Relaxed surfaces of V2Se3 (C2/m)

Miller indices refer to the conventional cell with roughly a = 15.0 Å, b = 3.2 Å, c = 12.0 Å, beta = 128.3°. A slab's termination, or an adsorbate's site, needn't be the most stable one. Unless it was free, the lattice is the bulk crystal's, which may come from another functional.

A (20-1) slab (24 Se and 16 V atoms), relaxed in r2SCAN+rVV10:
40
Lattice="6.4861 0 0 -1.6293 9.4918 0 0 0 25.4104" pbc="T T F"
Se 1.612 6.679 7.271
Se 4.855 6.679 7.271
Se 1.623 0.221 7.927
Se 4.866 0.221 7.927
Se -0.015 3.348 8.16
Se 3.228 3.348 8.16
V 0.029 5.722 8.839
V 3.272 5.722 8.839
V 1.608 8.196 9.239
V 4.851 8.196 9.239
V 0.006 1.298 9.62
V 3.249 1.298 9.62
V 1.587 3.773 9.976
V 4.831 3.773 9.976
Se 1.629 6.133 10.658
Se 4.872 6.133 10.658
Se -0.009 9.277 10.939
Se 3.234 9.277 10.939
Se 0 2.847 11.559
Se 3.243 2.847 11.559
Se 0.03 6.769 13.851
Se 3.273 6.769 13.851
Se 0.039 0.339 14.472
Se 3.282 0.339 14.472
Se 1.645 3.483 14.752
Se 4.888 3.483 14.752
V 1.686 5.843 15.435
V 4.929 5.843 15.435
V 0.024 8.318 15.79
V 3.267 8.318 15.79
V 1.666 1.419 16.171
V 4.909 1.419 16.171
V 0.001 3.894 16.572
V 3.244 3.894 16.572
Se 0.045 6.268 17.25
Se 3.288 6.268 17.25
Se -1.592 9.395 17.484
Se 1.651 9.395 17.484
Se 1.662 2.936 18.139
Se 4.905 2.936 18.139
